Relaxed point defects in BiIn3S4 (Cc)

Each is one defect in a periodic cell, named by the atoms that it adds and removes. Nearby atoms may have rearranged, and its site needn't be the most stable one. Unless it was free, the lattice is the bulk crystal's, which may come from another functional.

Cd in place of one In atom (Bi6CdIn17S24, charge +1), relaxed in r2SCAN+rVV10:
48
Lattice="4.866 -3.5739 8.4573 -1.8342 7.1478 8.5003 -8.5344 -3.5739 8.5433" pbc="T T T"
Bi -0.969 -0.419 4.229
S -2.357 2.054 5.447
S -1.924 -1.925 6.217
In 2.574 -2.731 6.632
In -4.228 0.839 6.696
Cd -0.621 3.432 6.826
S 1.141 -0.667 7.015
Bi -2.132 0.029 8.427
S -3.561 -1.962 9.256
S 0.137 4.154 9.42
S 0.216 -2.837 9.576
In 1.697 -0.651 9.595
S -6.449 0.723 9.601
In -4.989 2.914 9.677
S -2.809 1.838 10.361
S 3.846 -1.637 10.548
In 1.605 2.642 10.841
In 1.667 -4.408 10.866
In -5.061 -0.787 11.029
In -1.99 4.316 10.972
In -1.859 -2.862 11.108
S -6.403 -2.932 11.288
S 0.34 0.534 11.448
Bi -2.765 -0.565 12.775
S -4.47 2.064 13.329
S -4.611 -5.136 13.359
S -0.681 -4.321 13.765
S -7.205 -0.7 13.835
S -0.633 2.819 13.811
In -5.924 -2.949 13.931
In -5.901 4.186 13.883
In 0.893 0.616 13.96
S 2.898 1.953 14.664
S -3.747 -1.958 14.775
In -5.741 0.821 15.118
In -2.851 -4.398 15.152
In -2.761 2.789 15.154
S -0.66 -0.648 15.514
S -7.254 2.858 15.594
Bi -3.75 -6.567 17.015
Bi -3.587 0.597 16.999
S -5.551 -2.056 17.594
S 1.156 1.541 17.581
In -6.953 2.812 18.133
S -4.727 1.941 18.95
In -3.77 -2.739 19.434
S -1.558 0.677 19.829
Bi -4.672 -0.389 21.106

Cd in place of one In atom (Bi6CdIn17S24, charge -1), loosely relaxed in r2SCAN+rVV10:
48
Lattice="4.866 -3.5739 8.4573 -1.8342 7.1478 8.5003 -8.5344 -3.5739 8.5433" pbc="T T T"
Bi -0.918 -0.572 4.274
S -1.939 -1.954 6.257
Cd -0.992 2.742 6.584
In 2.611 -2.771 6.672
In -4.036 0.801 6.754
S 1.208 -0.693 7.078
Bi -1.75 0.667 8.518
S -3.733 -2.071 9.117
S 0.277 -2.829 9.571
S 0.269 4.322 9.592
In 1.685 -0.581 9.656
S -6.425 0.749 9.663
In -4.989 2.992 9.677
S 3.851 -1.667 10.48
S -2.829 1.966 10.538
In 1.687 -4.368 10.943
In -1.922 -2.788 10.866
In -5.012 -0.85 10.949
In -1.914 4.376 10.931
S 0.264 0.729 11.339
S -6.427 -2.904 11.4
Bi -2.734 -0.606 12.726
S 2.003 -1.625 13.28
S -4.593 -5.176 13.389
S -4.56 1.97 13.39
S -0.636 -4.338 13.878
In -5.931 -2.97 13.934
S -7.3 -0.762 13.861
In 0.79 0.561 13.889
S -0.658 2.809 13.869
In -5.926 4.147 13.929
S -3.75 -1.964 14.734
S 2.903 1.647 14.723
In -2.822 -4.396 15.15
In -5.911 0.783 15.199
In -2.834 2.778 15.168
S -0.637 -0.701 15.593
S -7.352 2.84 15.56
Bi -3.666 -6.579 17.003
Bi -3.658 0.588 17.02
S 1.189 1.614 17.615
S -5.475 -2.009 17.677
In -6.861 2.947 18.171
S -4.676 1.913 19.038
In -3.722 -2.826 19.492
In -6.829 -0.8 19.467
S -1.547 0.697 19.847
Bi -4.602 -0.604 21.292

Cd in place of one In atom (Bi6CdIn17S24, atomic moments summing to 0.6 μB), loosely relaxed in r2SCAN+rVV10:
48
Lattice="4.866 -3.5739 8.4573 -1.8342 7.1478 8.5003 -8.5344 -3.5739 8.5433" pbc="T T T"
Bi -0.91 -0.589 4.251
S -1.932 -1.931 6.263
Cd -0.918 2.901 6.548
In 2.593 -2.768 6.675
In -4.162 0.822 6.729
S 1.193 -0.685 7.066
Bi -1.934 0.436 8.495
S -3.611 -1.961 9.166
S 0.252 4.27 9.536
S 0.271 -2.826 9.6
In 1.704 -0.59 9.629
S -6.428 0.733 9.647
In -5.008 2.962 9.696
S 3.851 -1.655 10.504
S -2.843 1.891 10.498
In 1.697 -4.393 10.919
In -1.907 4.328 10.923
In -1.892 -2.82 10.956
In -5.008 -0.818 10.985
S -6.41 -2.903 11.355
S 0.289 0.672 11.362
Bi -2.741 -0.613 12.773
S -4.611 -5.186 13.379
S 2.122 -1.606 13.439
S -4.558 2.009 13.384
S -0.671 -4.331 13.827
S -0.659 2.818 13.844
In -5.914 -2.991 13.923
S -7.252 -0.763 13.875
In 0.789 0.593 13.907
In -5.915 4.175 13.918
S 2.898 1.716 14.73
S -3.754 -1.979 14.767
In -2.844 -4.412 15.141
In -5.873 0.805 15.201
In -2.819 2.783 15.163
S -0.667 -0.669 15.577
S -7.312 2.877 15.603
Bi -3.692 -6.576 17.015
Bi -3.639 0.598 17.02
S 1.191 1.557 17.614
S -5.482 -2.009 17.66
In -6.86 2.949 18.154
S -4.697 1.931 19.012
In -6.849 -0.829 19.449
In -3.735 -2.811 19.464
S -1.564 0.698 19.848
Bi -4.602 -0.58 21.26
